Relaxed surfaces of Gd3NHO5K3 (Cmc21)

Miller indices refer to the conventional cell with roughly a = 10.7 Å, b = 6.2 Å, c = 12.6 Å. A slab's termination, or an adsorbate's site, needn't be the most stable one. Unless it was free, the lattice is the bulk crystal's, which may come from another functional.

A (001) slab (12 Gd, 4 H, 12 K, 4 N and 20 O atoms), relaxed in r2SCAN with the first 20 atoms held:
52
Lattice="6.1538 0 0 -0.0016 10.6596 0 0 0 28.0339" pbc="T T F"
O 5.11 1.808 12.111
O 2.076 3.558 12.074
O 5.11 5.31 12.074
O 2.032 7.138 12.111
O 5.152 8.888 12.074
O 2.032 10.64 12.074
K 1.221 1.774 14.017
K 4.009 3.714 13.999
K 0.929 5.159 14.017
K 4.297 7.103 14.017
K 0.931 9.044 13.999
K 4.005 10.488 14.017
H 5.126 1.779 14.852
H 2.049 7.109 14.852
N 5.131 1.771 15.869
N 2.053 7.101 15.869
O 2.055 3.547 16.007
O 5.13 5.324 16.007
O 5.131 8.877 16.007
O 2.053 10.653 16.007
K 5.349 5.35 8.049
K 2.139 0.465 8.067
K 4.891 8.909 8.082
H 3.482 3.418 8.851
H 1.411 8.217 8.941
N 1.01 8.972 9.521
N 4.143 3.586 9.623
O 0.982 5.373 9.833
O 4.147 7.132 9.757
O 4.066 10.619 9.779
O 1.081 1.756 9.863
Gd 6.142 0.036 10.886
Gd 0.016 3.525 10.863
Gd 3.034 5.363 10.866
Gd 3.099 1.796 10.978
Gd 6.138 7.074 10.996
Gd 3.077 8.888 10.974
Gd 3.047 1.748 17.124
Gd 3.1 5.328 17.126
Gd 6.142 3.579 17.156
Gd 6.106 7.105 17.231
Gd 3.112 8.922 17.177
Gd 0.034 10.591 17.187
O 4.155 0.069 18.243
O 4.008 7.097 18.261
O 1.067 8.812 18.263
O 0.962 1.843 18.362
O 4.098 3.432 18.363
O 1.118 5.357 18.364
K 2.069 3.582 19.93
K 5.123 1.544 19.963
K 2.116 7.305 19.975

A (001) slab (6 Gd, 2 H, 6 K, 2 N and 10 O atoms, net moment 1.1 μB), relaxed in r2SCAN with the first 10 atoms held:
26
Lattice="6.1546 0 0 3.0773 5.3291 0 0 0 27.1988" pbc="T T F"
O 1.034 1.752 11.239
O 4.111 3.577 11.239
O 4.067 0 11.276
K 1.865 0 13.164
K 5.229 1.945 13.182
K 2.152 3.384 13.182
H 4.1 0 14.017
N 4.109 0 15.033
O 1.033 1.776 15.172
O 4.11 3.553 15.172
H 2.001 0 7.699
N 2.009 0 8.722
O 5.138 1.79 9.11
O 2.061 3.539 9.11
Gd 6.057 0 9.998
Gd 3.141 1.847 10.008
Gd 6.219 3.482 10.008
Gd 0.024 0 16.251
Gd 3.074 1.791 16.253
Gd 6.152 3.538 16.253
O 2.088 0 17.511
O 5.12 1.749 17.51
O 8.197 3.58 17.51
K 4.11 0 19.275
K 1.031 1.776 19.267
K 4.109 3.553 19.267
